Relaxed crystal structures

CaFe4Ga2 (P42/mnm), relaxed in r2SCAN:
{"group": "P4_2/mnm", "cell": {"a": 7.359, "c": 4.036}, "sites": [["Ca", "2b", 0, 0, 0.5], ["Fe", "8i", 0.101, 0.3728, 0], ["Ga", "4g", 0.222, 0.778, 0]]}

Fe5Ga2Sb2 (P42/m), relaxed in r2SCAN:
{"group": "P4_2/m", "cell": {"a": 9.385, "c": 3.25}, "sites": [["Fe", "2c", 0, 0.5, 0], ["Fe", "4j", 0.3407, 0.866, 0], ["Fe", "4j", 0.3989, 0.192, 0], ["Ga", "4j", 0.323, 0.4484, 0], ["Sb", "4j", 0.0668, 0.7806, 0]]}

Fe3GaSb (P-6m2), relaxed in r2SCAN:
{"group": "P-6m2", "cell": {"a": 4.119, "c": 5.142}, "sites": [["Fe", "2g", 0, 0, 0.234], ["Fe", "1e", "2/3", "1/3", 0], ["Ga", "1c", "1/3", "2/3", 0], ["Sb", "1f", "2/3", "1/3", 0.5]]}

Fe10Ga4Te3 (P63/m), relaxed in r2SCAN:
{"group": "P6_3/m", "cell": {"a": 10.966, "c": 5.101}, "sites": [["Fe", "12i", 0.2947, 0.8543, -0.0015], ["Fe", "6h", 0.4009, 0.4877, 0.25], ["Fe", "2d", "2/3", "1/3", 0.25], ["Ga", "6h", 0.6452, 0.5493, 0.25], ["Ga", "2c", "1/3", "2/3", 0.25], ["Te", "6h", 0.188, 0.2344, 0.25]]}

Fe2GaTe (P-62m), relaxed in r2SCAN:
{"group": "P-62m", "cell": {"a": 8.161, "c": 4.288}, "sites": [["Fe", "3g", 0.1729, 0, 0.5], ["Fe", "3f", 0.8312, 0, 0], ["Ga", "3f", 0.3672, 0, 0], ["Te", "3g", 0.6073, 0, 0.5]]}

W7Fe12Ga6 (R-3m), relaxed in r2SCAN:
{"group": "R-3m", "cell": {"a": 21.268, "c": 2.625}, "sites": [["W", "3a", 0, 0, 0], ["W", "18h", 0.0698, 0.9302, 0.3368], ["Fe", "18f", 0.2048, 0, 0], ["Fe", "18h", 0.1336, 0.8664, 0.7152], ["Ga", "18f", 0.409, 0, 0]]}

WFe6Ga2 (P-31m), relaxed in r2SCAN:
{"group": "P-31m", "cell": {"a": 7.135, "c": 2.571}, "sites": [["W", "1a", 0, 0, 0], ["Ga", "2c", "1/3", "2/3", 0], ["Fe", "6k", 0.3331, 0, 0.3552]]}

Fe5Ga3C (P63/mcm), relaxed in r2SCAN:
{"group": "P6_3/mcm", "cell": {"a": 7.053, "c": 4.964}, "sites": [["Fe", "4d", "1/3", "2/3", 0], ["Fe", "6g", 0.2199, 0, 0.25], ["Ga", "6g", 0.5909, 0, 0.25], ["C", "2b", 0, 0, 0]]}
